Relaxed structures: ZrS2 on PdSe2

In the stack, the two sheets are strained by up to about 3% to share a cell.

The stack (Pd12S34Se24Zr17), relaxed in r2SCAN+rVV10:
87
Lattice="13.1256 0 0 -5.6169 15.1374 0 0 0 21.6154" pbc="T T F"
Se 6.195 0.851 7.004
Se 9.568 1.024 6.991
Se 0.882 3.379 6.991
Se 4.263 3.548 7
Se 8.701 5.899 6.994
Se -1.05 6.071 6.998
Se 3.39 8.418 7.009
Se 6.765 8.595 7
Se -1.924 10.937 7.01
Se 1.453 11.117 7
Se 5.891 13.459 7.009
Se -3.865 13.639 6.988
Pd 3.909 1.262 7.772
Pd 7.817 2.52 7.772
Pd -1.4 3.789 7.77
Pd 2.504 5.041 7.77
Pd 6.417 6.309 7.77
Pd -2.805 7.564 7.77
Pd 1.101 8.829 7.771
Pd 5.01 10.09 7.776
Pd -4.21 11.354 7.773
Pd -0.309 12.61 7.772
Pd 3.607 13.876 7.773
Pd 7.508 15.133 7.768
Se 11.362 1.5 8.502
Se 1.614 1.682 8.491
Se 6.058 4.022 8.518
Se 9.434 4.211 8.508
Se 0.743 6.535 8.52
Se 4.122 6.722 8.518
Se 8.564 9.061 8.514
Se -1.187 9.242 8.517
Se 3.246 11.586 8.527
Se 6.628 11.767 8.522
Se -2.08 14.106 8.517
Se 1.307 14.288 8.506
S 11.412 0.766 11.748
S 5.342 2.547 11.728
S 8.872 3.435 11.738
S -0.721 4.331 11.713
S 2.807 5.223 11.718
S 6.341 6.116 11.718
S 9.869 7.003 11.715
S 0.272 7.9 11.731
S 3.803 8.786 11.721
S 7.327 9.68 11.733
S -2.268 10.57 11.725
S 1.264 11.458 11.72
S 4.796 12.347 11.724
S -4.794 13.238 11.716
S -1.261 14.127 11.739
S 2.268 15.02 11.737
S 1.818 1.656 11.752
Zr 0.311 0.166 13.175
Zr 3.841 1.058 13.178
Zr 7.366 1.947 13.176
Zr 10.899 2.839 13.178
Zr 1.302 3.733 13.174
Zr 4.835 4.62 13.172
Zr 8.364 5.515 13.173
Zr -1.232 6.402 13.169
Zr 2.3 7.297 13.172
Zr 5.826 8.187 13.171
Zr 9.36 9.077 13.172
Zr -0.237 9.97 13.172
Zr 3.292 10.857 13.172
Zr 6.825 11.75 13.174
Zr -2.774 12.638 13.176
Zr 0.762 13.527 13.18
Zr 4.289 14.418 13.177
S 5.868 0.458 14.623
S 9.396 1.349 14.62
S -0.199 2.244 14.618
S 3.333 3.134 14.615
S 6.86 4.025 14.616
S 10.393 4.913 14.615
S 0.797 5.803 14.614
S 4.324 6.693 14.615
S 7.857 7.583 14.614
S -1.743 8.474 14.613
S 1.788 9.365 14.616
S 5.318 10.257 14.617
S 8.848 11.144 14.618
S -0.745 12.033 14.617
S 2.787 12.921 14.621
S 6.317 13.81 14.62
S -3.28 14.7 14.622
